Relaxed structures from a DFT study of C at the Σ17 (530)[001] symmetric tilt grain boundary in bcc Mo

They can include metastable forms and reference structures, such as a clean host or a free molecule. Learned potentials proposed many of the starting structures, and made any amorphous part.

A periodic cell (1 C and 144 Mo atoms), relaxed in r2SCAN with the first 24 atoms held:
145
Lattice="9.4523 0 0 4.7262 9.186 0 0 0 26.3686" pbc="T T T"
Mo 3.284 4.9 0.523
Mo 6.435 4.9 0.523
Mo 9.585 4.9 0.523
Mo 4.811 7.105 0.649
Mo 7.962 7.105 0.649
Mo 11.112 7.105 0.649
Mo 2.116 0.154 1.606
Mo 5.267 0.154 1.606
Mo 8.418 0.154 1.606
Mo 3.649 2.293 1.946
Mo 6.8 2.293 1.946
Mo 9.951 2.293 1.946
Mo 6.012 6.886 24.422
Mo 9.163 6.886 24.422
Mo 12.314 6.886 24.422
Mo 4.479 4.747 24.763
Mo 7.63 4.747 24.763
Mo 10.781 4.747 24.763
Mo 2.448 2.512 25.72
Mo 5.598 2.512 25.72
Mo 8.749 2.512 25.72
Mo 0.921 0.307 25.845
Mo 4.072 0.307 25.845
Mo 7.223 0.307 25.845
Mo 5.05 4.436 2.576
Mo 8.201 4.442 2.583
Mo 11.35 4.436 2.576
Mo 3.486 6.633 3.035
Mo 6.64 6.634 3.04
Mo 9.787 6.633 3.041
Mo 5.148 8.747 3.639
Mo 8.298 8.746 3.646
Mo 11.452 8.748 3.638
Mo 1.995 1.757 4.168
Mo 5.143 1.756 4.168
Mo 8.295 1.766 4.175
Mo 3.545 3.898 4.691
Mo 6.696 3.911 4.697
Mo 9.843 3.909 4.694
Mo 5.118 6.066 5.221
Mo 8.266 6.074 5.249
Mo 11.418 6.065 5.219
Mo 6.705 8.216 5.79
Mo 9.858 8.216 5.786
Mo 13.012 8.22 5.775
Mo 3.557 1.174 6.321
Mo 6.709 1.197 6.303
Mo 9.856 1.196 6.306
Mo 1.969 3.329 6.837
Mo 5.119 3.333 6.841
Mo 8.27 3.365 6.873
Mo 3.558 5.505 7.371
Mo 6.687 5.518 7.396
Mo 9.869 5.517 7.385
Mo 5.119 7.678 7.925
Mo 11.464 7.681 7.905
Mo 8.288 7.657 8.018
Mo 1.957 0.641 8.493
Mo 5.155 0.647 8.487
Mo 8.284 0.657 8.487
Mo 3.528 2.739 9.002
Mo 6.679 2.788 8.998
Mo 9.817 2.79 8.996
Mo 5.064 4.895 9.487
Mo 11.42 4.882 9.458
Mo 8.241 5.043 9.546
C 8.347 7.122 10.186
Mo 10.331 7.08 10.198
Mo 13.081 7.08 10.223
Mo 6.368 7.07 10.258
Mo 3.634 0.056 10.58
Mo 0.45 0.205 10.635
Mo 6.801 0.191 10.633
Mo 8.161 2.329 11.249
Mo 1.859 2.308 11.26
Mo 4.985 2.275 11.272
Mo 3.379 4.421 11.549
Mo 6.507 4.401 11.575
Mo 9.7 4.427 11.582
Mo 8.556 6.7 12.383
Mo 6.948 8.919 12.677
Mo 10.155 8.878 12.67
Mo 13.253 8.886 12.686
Mo 5.511 6.637 12.84
Mo 11.848 6.668 12.787
Mo 4.548 4.3 13.708
Mo 10.882 4.305 13.717
Mo 7.733 4.356 13.699
Mo 3.02 2.111 13.89
Mo 6.191 2.126 13.857
Mo 9.335 2.107 13.869
Mo 5.764 9.089 14.814
Mo 8.915 9.06 14.776
Mo 12.066 9.094 14.815
Mo 4.221 6.937 15.187
Mo 7.383 6.928 15.16
Mo 10.521 6.926 15.16
Mo 2.81 4.778 15.777
Mo 5.961 4.782 15.759
Mo 9.112 4.77 15.779
Mo 4.382 2.582 16.239
Mo 7.529 2.598 16.231
Mo 10.682 2.582 16.245
Mo 2.728 0.459 16.838
Mo 5.871 0.457 16.841
Mo 9.023 0.461 16.851
Mo 5.881 7.446 17.376
Mo 9.028 7.439 17.366
Mo 12.18 7.447 17.378
Mo 4.333 5.293 17.897
Mo 7.48 5.296 17.894
Mo 10.633 5.292 17.9
Mo 2.759 3.131 18.431
Mo 5.909 3.134 18.426
Mo 9.059 3.132 18.433
Mo 1.175 0.977 18.986
Mo 4.324 0.974 18.985
Mo 7.474 0.978 18.985
Mo 4.324 7.995 19.514
Mo 7.476 7.994 19.508
Mo 10.624 7.994 19.51
Mo 5.907 5.831 20.062
Mo 9.057 5.83 20.063
Mo 12.21 5.832 20.065
Mo 4.33 3.664 20.587
Mo 7.481 3.665 20.588
Mo 10.632 3.664 20.588
Mo 2.746 1.507 21.14
Mo 5.897 1.507 21.139
Mo 9.047 1.508 21.143
Mo 5.899 8.53 21.677
Mo 9.051 8.53 21.677
Mo 12.201 8.531 21.677
Mo 4.356 6.38 22.2
Mo 7.507 6.382 22.2
Mo 10.658 6.382 22.2
Mo 2.786 4.177 22.726
Mo 5.937 4.178 22.726
Mo 9.088 4.178 22.726
Mo 1.12 2.055 23.335
Mo 4.271 2.055 23.334
Mo 7.421 2.055 23.335
Mo 7.413 9.044 23.79
Mo 10.563 9.044 23.791
Mo 13.714 9.043 23.791

A periodic cell (1 C and 144 Mo atoms), relaxed in r2SCAN with the first 24 atoms held:
145
Lattice="9.4523 0 0 4.7262 9.186 0 0 0 26.3686" pbc="T T T"
Mo 3.284 4.9 0.523
Mo 6.435 4.9 0.523
Mo 9.585 4.9 0.523
Mo 4.811 7.105 0.649
Mo 7.962 7.105 0.649
Mo 11.112 7.105 0.649
Mo 2.116 0.154 1.606
Mo 5.267 0.154 1.606
Mo 8.418 0.154 1.606
Mo 3.649 2.293 1.946
Mo 6.8 2.293 1.946
Mo 9.951 2.293 1.946
Mo 6.012 6.886 24.422
Mo 9.163 6.886 24.422
Mo 12.314 6.886 24.422
Mo 4.479 4.747 24.763
Mo 7.63 4.747 24.763
Mo 10.781 4.747 24.763
Mo 2.448 2.512 25.72
Mo 5.598 2.512 25.72
Mo 8.749 2.512 25.72
Mo 0.921 0.307 25.845
Mo 4.072 0.307 25.845
Mo 7.223 0.307 25.845
Mo 5.047 4.447 2.578
Mo 8.196 4.445 2.573
Mo 11.349 4.446 2.573
Mo 3.487 6.646 3.038
Mo 6.636 6.646 3.039
Mo 9.788 6.646 3.032
Mo 5.144 8.761 3.649
Mo 8.295 8.762 3.643
Mo 11.448 8.761 3.643
Mo 1.992 1.769 4.166
Mo 5.142 1.774 4.167
Mo 8.294 1.766 4.167
Mo 3.546 3.916 4.686
Mo 6.685 3.916 4.684
Mo 9.842 3.927 4.679
Mo 5.114 6.082 5.228
Mo 8.26 6.091 5.217
Mo 11.419 6.091 5.217
Mo 6.695 8.242 5.804
Mo 9.851 8.249 5.779
Mo 13.006 8.238 5.803
Mo 3.547 1.202 6.317
Mo 6.699 1.202 6.313
Mo 9.85 1.217 6.312
Mo 1.99 3.384 6.814
Mo 8.243 3.383 6.81
Mo 5.115 3.354 6.857
Mo 9.852 5.589 7.347
Mo 3.549 5.523 7.38
Mo 6.694 5.523 7.375
Mo 8.28 7.688 7.937
Mo 11.437 7.684 7.946
Mo 5.133 7.645 7.953
Mo 5.13 0.645 8.492
Mo 1.948 0.665 8.536
Mo 8.314 0.66 8.533
Mo 9.83 3.051 8.843
Mo 3.52 2.774 9.011
Mo 6.672 2.783 8.995
Mo 5.095 4.946 9.527
Mo 8.245 5.005 9.52
Mo 11.416 5.009 9.538
C 9.805 1.43 9.943
Mo 6.817 7.005 10.152
Mo 13.034 7.017 10.162
Mo 9.924 7.103 10.152
Mo 3.648 0.066 10.627
Mo 6.777 0.071 10.628
Mo 5.253 8.851 10.786
Mo 8.211 2.209 11.222
Mo 1.847 2.187 11.263
Mo 5.015 2.23 11.254
Mo 3.394 4.368 11.574
Mo 6.549 4.367 11.557
Mo 9.7 4.399 11.568
Mo 8.649 6.597 12.611
Mo 11.789 6.609 12.625
Mo 7.045 8.799 12.728
Mo 10.144 8.825 12.678
Mo 13.241 8.822 12.738
Mo 5.558 6.535 12.851
Mo 4.562 4.236 13.715
Mo 7.716 4.249 13.699
Mo 10.872 4.25 13.706
Mo 3.019 2.067 13.916
Mo 6.184 2.06 13.874
Mo 9.31 2.075 13.913
Mo 8.932 9.035 14.807
Mo 12.064 9.029 14.837
Mo 5.77 9.055 14.815
Mo 4.235 6.887 15.176
Mo 7.395 6.884 15.178
Mo 10.535 6.878 15.16
Mo 2.809 4.742 15.776
Mo 5.964 4.744 15.763
Mo 9.11 4.744 15.765
Mo 7.527 2.554 16.246
Mo 4.38 2.551 16.255
Mo 10.682 2.555 16.254
Mo 2.729 0.423 16.848
Mo 5.873 0.424 16.853
Mo 9.03 0.424 16.852
Mo 5.885 7.413 17.378
Mo 9.034 7.408 17.38
Mo 12.184 7.409 17.389
Mo 4.334 5.267 17.899
Mo 7.486 5.264 17.898
Mo 10.633 5.265 17.899
Mo 2.759 3.105 18.434
Mo 5.91 3.108 18.432
Mo 9.06 3.106 18.433
Mo 1.175 0.95 18.991
Mo 4.323 0.95 18.993
Mo 7.476 0.953 18.992
Mo 4.324 7.971 19.517
Mo 7.477 7.97 19.514
Mo 10.626 7.97 19.514
Mo 5.908 5.809 20.065
Mo 9.058 5.807 20.067
Mo 12.209 5.808 20.069
Mo 4.332 3.645 20.591
Mo 7.482 3.644 20.591
Mo 10.632 3.644 20.592
Mo 2.747 1.49 21.145
Mo 5.899 1.491 21.144
Mo 9.05 1.491 21.145
Mo 5.9 8.514 21.68
Mo 9.051 8.514 21.681
Mo 12.202 8.515 21.679
Mo 4.357 6.367 22.202
Mo 7.507 6.368 22.2
Mo 10.658 6.369 22.201
Mo 2.787 4.165 22.731
Mo 5.937 4.166 22.73
Mo 9.088 4.166 22.73
Mo 1.119 2.045 23.337
Mo 4.27 2.046 23.336
Mo 7.421 2.046 23.336
Mo 7.414 9.036 23.792
Mo 10.565 9.035 23.793
Mo 13.715 9.035 23.793

A periodic cell (1 C and 143 Mo atoms), relaxed in r2SCAN with the first 24 atoms held:
144
Lattice="9.4523 0 0 4.7262 9.186 0 0 0 26.3686" pbc="T T T"
Mo 3.284 4.9 0.523
Mo 6.435 4.9 0.523
Mo 9.585 4.9 0.523
Mo 4.811 7.105 0.649
Mo 7.962 7.105 0.649
Mo 11.112 7.105 0.649
Mo 2.116 0.154 1.606
Mo 5.267 0.154 1.606
Mo 8.418 0.154 1.606
Mo 3.649 2.293 1.946
Mo 6.8 2.293 1.946
Mo 9.951 2.293 1.946
Mo 6.012 6.886 24.422
Mo 9.163 6.886 24.422
Mo 12.314 6.886 24.422
Mo 4.479 4.747 24.763
Mo 7.63 4.747 24.763
Mo 10.781 4.747 24.763
Mo 2.448 2.512 25.72
Mo 5.598 2.512 25.72
Mo 8.749 2.512 25.72
Mo 0.921 0.307 25.845
Mo 4.072 0.307 25.845
Mo 7.223 0.307 25.845
Mo 5.048 4.438 2.587
Mo 8.199 4.437 2.586
Mo 11.35 4.437 2.588
Mo 9.785 6.629 3.046
Mo 3.483 6.631 3.052
Mo 6.633 6.63 3.051
Mo 5.141 8.745 3.647
Mo 8.294 8.747 3.652
Mo 11.444 8.747 3.652
Mo 1.986 1.756 4.186
Mo 5.139 1.758 4.189
Mo 8.29 1.757 4.188
Mo 3.538 3.898 4.709
Mo 6.689 3.896 4.709
Mo 9.839 3.901 4.71
Mo 5.108 6.062 5.247
Mo 8.26 6.059 5.245
Mo 11.41 6.062 5.251
Mo 6.695 8.216 5.804
Mo 9.847 8.209 5.8
Mo 12.993 8.217 5.815
Mo 3.547 1.187 6.333
Mo 6.693 1.183 6.338
Mo 9.841 1.188 6.327
Mo 1.955 3.34 6.884
Mo 5.11 3.347 6.886
Mo 8.26 3.334 6.887
Mo 3.537 5.509 7.407
Mo 6.684 5.504 7.4
Mo 9.837 5.508 7.414
Mo 8.275 7.655 7.949
Mo 5.117 7.659 7.961
Mo 11.422 7.664 7.982
Mo 1.978 0.63 8.507
Mo 5.137 0.631 8.515
Mo 8.253 0.63 8.55
Mo 3.508 2.778 9.027
Mo 6.67 2.777 9.034
Mo 9.816 2.753 9.048
Mo 8.229 4.97 9.541
Mo 11.38 4.967 9.54
Mo 5.075 4.991 9.552
Mo 6.754 7.084 10.141
Mo 9.922 7.099 10.205
Mo 13.04 7.114 10.171
Mo 0.501 0.081 10.602
Mo 3.671 0.054 10.594
Mo 6.732 0.041 10.741
Mo 4.971 2.244 11.234
Mo 1.838 2.247 11.303
Mo 8.084 2.212 11.314
Mo 3.345 4.45 11.584
Mo 6.526 4.406 11.584
Mo 9.664 4.359 11.577
Mo 8.615 6.588 12.509
Mo 5.447 6.617 12.586
Mo 7.086 8.811 12.641
C 4.105 0.964 12.688
Mo 11.713 6.695 12.687
Mo 13.394 8.835 12.674
Mo 4.535 4.32 13.717
Mo 7.682 4.287 13.721
Mo 10.832 4.318 13.71
Mo 5.985 1.974 13.798
Mo 9.219 2.148 13.953
Mo 2.907 2.157 14.018
Mo 9.033 9.031 14.589
Mo 5.801 9.109 14.735
Mo 12.094 9.084 14.723
Mo 4.256 6.931 15.138
Mo 7.419 6.945 15.109
Mo 10.546 6.936 15.104
Mo 5.967 4.778 15.743
Mo 2.807 4.806 15.771
Mo 9.105 4.784 15.763
Mo 4.379 2.583 16.226
Mo 7.517 2.581 16.226
Mo 10.67 2.59 16.254
Mo 5.895 0.446 16.769
Mo 2.769 0.453 16.761
Mo 9.049 0.458 16.797
Mo 5.908 7.457 17.323
Mo 9.051 7.464 17.318
Mo 12.202 7.464 17.349
Mo 4.347 5.301 17.876
Mo 7.494 5.302 17.872
Mo 10.645 5.306 17.879
Mo 2.77 3.132 18.408
Mo 5.922 3.13 18.405
Mo 9.07 3.129 18.415
Mo 4.34 0.975 18.946
Mo 1.19 0.973 18.965
Mo 7.486 0.978 18.956
Mo 4.338 8.004 19.483
Mo 7.49 8.003 19.477
Mo 10.636 8.002 19.485
Mo 5.92 5.839 20.04
Mo 9.069 5.839 20.038
Mo 12.221 5.837 20.044
Mo 4.342 3.665 20.569
Mo 7.49 3.667 20.569
Mo 10.642 3.668 20.573
Mo 2.758 1.51 21.119
Mo 5.909 1.508 21.122
Mo 9.058 1.509 21.125
Mo 5.91 8.531 21.663
Mo 9.059 8.533 21.658
Mo 12.209 8.533 21.66
Mo 4.362 6.384 22.185
Mo 7.514 6.384 22.183
Mo 10.664 6.384 22.188
Mo 2.79 4.181 22.716
Mo 5.94 4.182 22.715
Mo 9.091 4.181 22.716
Mo 1.123 2.056 23.324
Mo 4.273 2.056 23.321
Mo 7.426 2.057 23.322
Mo 7.417 9.048 23.778
Mo 10.566 9.047 23.782
Mo 13.719 9.046 23.782

A periodic cell (1 C and 144 Mo atoms), relaxed in r2SCAN with the first 24 atoms held:
145
Lattice="9.4523 0 0 4.7262 9.186 0 0 0 26.3686" pbc="T T T"
Mo 3.284 4.9 0.523
Mo 6.435 4.9 0.523
Mo 9.585 4.9 0.523
Mo 4.811 7.105 0.649
Mo 7.962 7.105 0.649
Mo 11.112 7.105 0.649
Mo 2.116 0.154 1.606
Mo 5.267 0.154 1.606
Mo 8.418 0.154 1.606
Mo 3.649 2.293 1.946
Mo 6.8 2.293 1.946
Mo 9.951 2.293 1.946
Mo 6.012 6.886 24.422
Mo 9.163 6.886 24.422
Mo 12.314 6.886 24.422
Mo 4.479 4.747 24.763
Mo 7.63 4.747 24.763
Mo 10.781 4.747 24.763
Mo 2.448 2.512 25.72
Mo 5.598 2.512 25.72
Mo 8.749 2.512 25.72
Mo 0.921 0.307 25.845
Mo 4.072 0.307 25.845
Mo 7.223 0.307 25.845
Mo 5.051 4.431 2.574
Mo 8.203 4.431 2.576
Mo 11.353 4.43 2.574
Mo 3.488 6.626 3.03
Mo 6.639 6.625 3.03
Mo 9.791 6.625 3.031
Mo 5.15 8.74 3.633
Mo 8.302 8.739 3.633
Mo 11.452 8.741 3.634
Mo 1.997 1.755 4.17
Mo 5.148 1.755 4.171
Mo 8.298 1.755 4.17
Mo 3.546 3.895 4.69
Mo 6.697 3.896 4.692
Mo 9.847 3.895 4.691
Mo 5.12 6.049 5.218
Mo 8.269 6.05 5.221
Mo 11.42 6.05 5.216
Mo 6.709 8.201 5.772
Mo 9.858 8.202 5.773
Mo 13.009 8.203 5.773
Mo 3.559 1.182 6.297
Mo 6.708 1.185 6.301
Mo 9.857 1.184 6.298
Mo 1.973 3.341 6.86
Mo 5.123 3.338 6.863
Mo 8.272 3.339 6.865
Mo 3.549 5.491 7.376
Mo 6.701 5.491 7.383
Mo 9.851 5.492 7.379
Mo 5.142 7.636 7.907
Mo 8.293 7.634 7.916
Mo 11.44 7.636 7.905
Mo 1.999 0.637 8.447
Mo 5.145 0.633 8.455
Mo 8.296 0.637 8.458
Mo 3.519 2.77 9.011
Mo 6.675 2.76 9.026
Mo 9.821 2.767 9.021
Mo 8.239 4.949 9.533
Mo 5.088 4.957 9.527
Mo 11.387 4.96 9.526
Mo 6.787 7.077 10.113
Mo 9.928 7.078 10.107
Mo 13.077 7.076 10.082
Mo 0.53 0.071 10.485
Mo 3.649 0.073 10.516
Mo 6.806 0.057 10.509
Mo 1.8 2.247 11.306
Mo 4.943 2.243 11.29
Mo 8.091 2.212 11.365
Mo 3.351 4.406 11.572
Mo 6.508 4.384 11.579
Mo 9.66 4.397 11.579
Mo 5.499 6.63 12.545
Mo 11.752 6.678 12.471
Mo 13.526 8.76 12.55
Mo 8.628 6.685 12.561
Mo 7.109 8.894 12.626
Mo 10.205 8.884 12.575
Mo 4.479 4.43 13.746
Mo 7.679 4.415 13.731
Mo 10.827 4.409 13.739
Mo 2.898 2.209 13.981
Mo 9.24 2.261 13.955
Mo 5.951 2.35 13.959
Mo 7.354 0.333 14.297
Mo 5.805 9.182 14.703
Mo 8.913 9.18 14.698
Mo 4.22 7.024 15.134
Mo 7.393 7.011 15.135
Mo 10.596 7.048 15.109
Mo 2.79 4.844 15.816
Mo 5.946 4.868 15.795
Mo 9.096 4.855 15.789
C 12.143 8.325 15.862
Mo 7.506 2.679 16.247
Mo 4.353 2.641 16.268
Mo 10.655 2.641 16.254
Mo 2.727 0.495 16.807
Mo 5.907 0.476 16.754
Mo 8.986 0.459 16.76
Mo 5.882 7.503 17.357
Mo 9.03 7.503 17.353
Mo 12.194 7.358 17.593
Mo 4.353 5.302 17.925
Mo 7.481 5.34 17.899
Mo 10.606 5.303 17.921
Mo 2.752 3.148 18.44
Mo 5.911 3.145 18.421
Mo 9.047 3.139 18.421
Mo 1.166 1 18.968
Mo 4.323 0.998 18.971
Mo 7.47 0.993 18.977
Mo 4.342 8.024 19.546
Mo 7.473 8.027 19.502
Mo 10.596 8.025 19.543
Mo 12.207 5.822 20.121
Mo 5.91 5.851 20.066
Mo 9.051 5.85 20.064
Mo 4.332 3.671 20.596
Mo 7.479 3.675 20.584
Mo 10.628 3.672 20.595
Mo 2.744 1.521 21.145
Mo 5.897 1.526 21.142
Mo 9.048 1.523 21.142
Mo 5.901 8.548 21.678
Mo 9.043 8.546 21.677
Mo 12.198 8.546 21.685
Mo 4.359 6.39 22.211
Mo 7.507 6.392 22.201
Mo 10.654 6.39 22.213
Mo 2.784 4.176 22.738
Mo 5.936 4.186 22.728
Mo 9.084 4.186 22.727
Mo 1.114 2.06 23.334
Mo 4.267 2.058 23.333
Mo 7.418 2.062 23.334
Mo 7.41 9.049 23.792
Mo 10.561 9.052 23.794
Mo 13.712 9.051 23.794

A periodic cell (1 C and 144 Mo atoms), relaxed in r2SCAN with the first 24 atoms held:
145
Lattice="9.4523 0 0 4.7262 9.186 0 0 0 26.3686" pbc="T T T"
Mo 3.284 4.9 0.523
Mo 6.435 4.9 0.523
Mo 9.585 4.9 0.523
Mo 4.811 7.105 0.649
Mo 7.962 7.105 0.649
Mo 11.112 7.105 0.649
Mo 2.116 0.154 1.606
Mo 5.267 0.154 1.606
Mo 8.418 0.154 1.606
Mo 3.649 2.293 1.946
Mo 6.8 2.293 1.946
Mo 9.951 2.293 1.946
Mo 6.012 6.886 24.422
Mo 9.163 6.886 24.422
Mo 12.314 6.886 24.422
Mo 4.479 4.747 24.763
Mo 7.63 4.747 24.763
Mo 10.781 4.747 24.763
Mo 2.448 2.512 25.72
Mo 5.598 2.512 25.72
Mo 8.749 2.512 25.72
Mo 0.921 0.307 25.845
Mo 4.072 0.307 25.845
Mo 7.223 0.307 25.845
Mo 5.053 4.421 2.578
Mo 8.202 4.42 2.574
Mo 11.354 4.418 2.582
Mo 3.486 6.609 3.031
Mo 6.638 6.617 3.039
Mo 9.789 6.611 3.031
Mo 5.149 8.73 3.638
Mo 8.297 8.731 3.638
Mo 11.449 8.716 3.634
Mo 1.99 1.744 4.199
Mo 5.142 1.736 4.17
Mo 8.294 1.736 4.168
Mo 3.543 3.872 4.7
Mo 6.689 3.877 4.687
Mo 9.843 3.874 4.7
Mo 5.113 6.032 5.224
Mo 8.261 6.033 5.216
Mo 11.415 6.006 5.237
Mo 6.7 8.189 5.79
Mo 9.852 8.156 5.765
Mo 13.003 8.157 5.767
Mo 6.699 1.142 6.301
Mo 3.566 1.153 6.319
Mo 9.831 1.156 6.316
Mo 5.134 3.318 6.842
Mo 8.237 3.324 6.824
Mo 1.966 3.292 6.945
Mo 3.561 5.455 7.404
Mo 6.689 5.476 7.394
Mo 9.823 5.455 7.401
Mo 5.138 7.607 7.925
Mo 8.281 7.594 7.911
Mo 11.434 7.552 7.917
Mo 5.169 0.504 8.442
Mo 8.264 0.514 8.441
Mo 1.987 0.638 8.482
C 1.947 2.73 9.09
Mo 3.908 2.687 9.147
Mo 6.65 2.694 9.088
Mo 9.434 2.716 9.081
Mo 11.369 4.872 9.543
Mo 5.104 4.998 9.568
Mo 8.193 4.981 9.573
Mo 13.069 7.048 10.148
Mo 6.767 7.079 10.147
Mo 9.929 7.019 10.154
Mo 8.4 9.162 10.524
Mo 11.533 9.151 10.514
Mo 0.495 0.025 10.554
Mo 1.807 2.214 11.234
Mo 7.974 2.158 11.46
Mo 4.854 2.086 11.614
Mo 3.383 4.377 11.607
Mo 6.489 4.362 11.608
Mo 9.593 4.358 11.606
Mo 11.805 6.63 12.649
Mo 5.492 6.659 12.625
Mo 8.631 6.684 12.597
Mo 10.329 8.828 12.648
Mo 7.117 8.938 12.637
Mo 13.429 8.825 12.655
Mo 10.81 4.31 13.719
Mo 7.656 4.356 13.743
Mo 4.508 4.364 13.75
Mo 2.892 2.196 14.05
Mo 9.208 2.18 14.025
Mo 6.055 2.208 14.066
Mo 5.795 9.158 14.741
Mo 8.95 9.177 14.711
Mo 12.099 9.17 14.733
Mo 7.403 7.005 15.13
Mo 10.55 6.984 15.142
Mo 4.248 6.99 15.153
Mo 2.792 4.863 15.779
Mo 5.951 4.865 15.791
Mo 9.1 4.853 15.782
Mo 7.519 2.649 16.281
Mo 10.664 2.641 16.279
Mo 4.365 2.655 16.287
Mo 2.747 0.503 16.821
Mo 5.89 0.5 16.825
Mo 9.041 0.501 16.83
Mo 9.038 7.517 17.348
Mo 5.89 7.515 17.36
Mo 12.188 7.516 17.356
Mo 4.33 5.357 17.901
Mo 7.484 5.357 17.898
Mo 10.633 5.353 17.897
Mo 2.758 3.18 18.436
Mo 5.91 3.179 18.439
Mo 9.062 3.179 18.437
Mo 1.175 1.016 18.986
Mo 4.325 1.016 18.985
Mo 7.475 1.017 18.988
Mo 4.327 8.037 19.508
Mo 7.478 8.038 19.506
Mo 10.627 8.036 19.506
Mo 5.91 5.874 20.061
Mo 9.06 5.876 20.058
Mo 12.211 5.875 20.059
Mo 4.332 3.7 20.59
Mo 7.484 3.7 20.589
Mo 10.635 3.7 20.589
Mo 2.749 1.537 21.142
Mo 5.9 1.535 21.143
Mo 9.05 1.536 21.144
Mo 5.9 8.557 21.676
Mo 9.051 8.557 21.676
Mo 12.201 8.556 21.677
Mo 4.358 6.404 22.201
Mo 7.51 6.405 22.201
Mo 10.659 6.404 22.2
Mo 2.786 4.199 22.724
Mo 5.936 4.199 22.723
Mo 9.087 4.199 22.723
Mo 1.115 2.07 23.334
Mo 4.266 2.07 23.334
Mo 7.417 2.07 23.333
Mo 7.411 9.057 23.79
Mo 10.562 9.057 23.79
Mo 13.713 9.056 23.791

A periodic cell (1 C and 143 Mo atoms), relaxed in r2SCAN with the first 24 atoms held:
144
Lattice="9.4523 0 0 4.7262 9.186 0 0 0 26.3686" pbc="T T T"
Mo 3.284 4.9 0.523
Mo 6.435 4.9 0.523
Mo 9.585 4.9 0.523
Mo 4.811 7.105 0.649
Mo 7.962 7.105 0.649
Mo 11.112 7.105 0.649
Mo 2.116 0.154 1.606
Mo 5.267 0.154 1.606
Mo 8.418 0.154 1.606
Mo 3.649 2.293 1.946
Mo 6.8 2.293 1.946
Mo 9.951 2.293 1.946
Mo 6.012 6.886 24.422
Mo 9.163 6.886 24.422
Mo 12.314 6.886 24.422
Mo 4.479 4.747 24.763
Mo 7.63 4.747 24.763
Mo 10.781 4.747 24.763
Mo 2.448 2.512 25.72
Mo 5.598 2.512 25.72
Mo 8.749 2.512 25.72
Mo 0.921 0.307 25.845
Mo 4.072 0.307 25.845
Mo 7.223 0.307 25.845
Mo 5.064 4.427 2.593
Mo 8.216 4.429 2.595
Mo 11.366 4.43 2.594
Mo 3.502 6.62 3.054
Mo 6.653 6.617 3.052
Mo 9.806 6.619 3.057
Mo 5.162 8.732 3.647
Mo 8.314 8.731 3.65
Mo 11.463 8.735 3.653
Mo 2.014 1.748 4.194
Mo 5.166 1.744 4.193
Mo 8.314 1.747 4.194
Mo 3.571 3.888 4.72
Mo 6.721 3.887 4.726
Mo 9.871 3.888 4.72
Mo 5.146 6.042 5.249
Mo 8.298 6.042 5.263
Mo 11.446 6.041 5.264
Mo 6.737 8.181 5.801
Mo 9.885 8.184 5.815
Mo 13.036 8.187 5.809
Mo 3.593 1.162 6.331
Mo 6.74 1.164 6.343
Mo 9.891 1.162 6.321
Mo 2.015 3.335 6.906
Mo 5.165 3.326 6.893
Mo 8.305 3.338 6.906
Mo 3.585 5.485 7.435
Mo 6.754 5.487 7.44
Mo 9.897 5.474 7.458
Mo 5.183 7.629 7.959
Mo 8.341 7.606 7.984
Mo 11.482 7.609 7.992
Mo 2.046 0.584 8.484
Mo 5.196 0.611 8.509
Mo 8.33 0.608 8.506
Mo 3.585 2.744 9.026
Mo 9.889 2.694 8.982
Mo 6.753 2.758 9.072
Mo 5.147 4.963 9.526
Mo 8.38 4.91 9.725
Mo 11.353 4.918 9.717
Mo 6.844 7.044 10.195
Mo 3.666 7.086 10.179
Mo 9.975 7.096 10.2
Mo 0.543 0.053 10.578
Mo 3.698 0.053 10.592
Mo 6.853 0.096 10.615
C 9.878 3.755 10.917
Mo 1.929 2.22 11.221
Mo 5.067 2.207 11.294
Mo 8.347 2.429 11.449
Mo 3.542 4.403 11.542
Mo 6.497 4.392 11.584
Mo 11.827 6.635 12.645
Mo 5.476 6.679 12.582
Mo 13.338 8.898 12.647
Mo 8.661 6.6 12.733
Mo 10.19 8.819 12.659
Mo 7.043 8.87 12.657
Mo 10.449 4.29 13.023
Mo 4.468 4.327 13.732
Mo 7.541 4.354 13.734
Mo 2.813 2.227 13.812
Mo 6.011 2.123 13.939
Mo 9.128 2.112 14.037
Mo 5.727 9.105 14.742
Mo 12.022 9.109 14.747
Mo 8.865 9.156 14.73
Mo 4.163 6.949 15.111
Mo 10.48 6.908 15.063
Mo 7.336 6.969 15.116
Mo 2.666 4.812 15.621
Mo 9.043 4.813 15.694
Mo 5.864 4.818 15.762
Mo 4.284 2.628 16.218
Mo 7.445 2.614 16.247
Mo 10.607 2.66 16.162
Mo 2.665 0.484 16.793
Mo 5.809 0.472 16.792
Mo 8.97 0.473 16.813
Mo 5.819 7.474 17.336
Mo 8.976 7.477 17.314
Mo 12.122 7.467 17.317
Mo 10.568 5.322 17.828
Mo 4.253 5.327 17.853
Mo 7.419 5.328 17.862
Mo 2.691 3.164 18.373
Mo 5.845 3.154 18.398
Mo 9.003 3.162 18.388
Mo 1.119 1.005 18.944
Mo 4.27 0.997 18.953
Mo 7.419 0.993 18.959
Mo 4.276 8.013 19.483
Mo 7.426 8.016 19.481
Mo 10.577 8.013 19.476
Mo 5.861 5.853 20.037
Mo 9.016 5.855 20.024
Mo 12.163 5.852 20.023
Mo 4.289 3.686 20.555
Mo 7.443 3.687 20.56
Mo 10.594 3.686 20.557
Mo 2.712 1.528 21.113
Mo 5.863 1.524 21.117
Mo 9.015 1.525 21.115
Mo 5.87 8.548 21.658
Mo 9.02 8.545 21.657
Mo 12.171 8.543 21.658
Mo 4.33 6.394 22.182
Mo 7.48 6.394 22.184
Mo 10.63 6.393 22.181
Mo 2.763 4.194 22.706
Mo 5.913 4.192 22.71
Mo 9.065 4.194 22.704
Mo 1.097 2.067 23.317
Mo 4.247 2.067 23.315
Mo 7.4 2.067 23.316
Mo 7.399 9.057 23.777
Mo 10.549 9.056 23.778
Mo 13.701 9.055 23.779
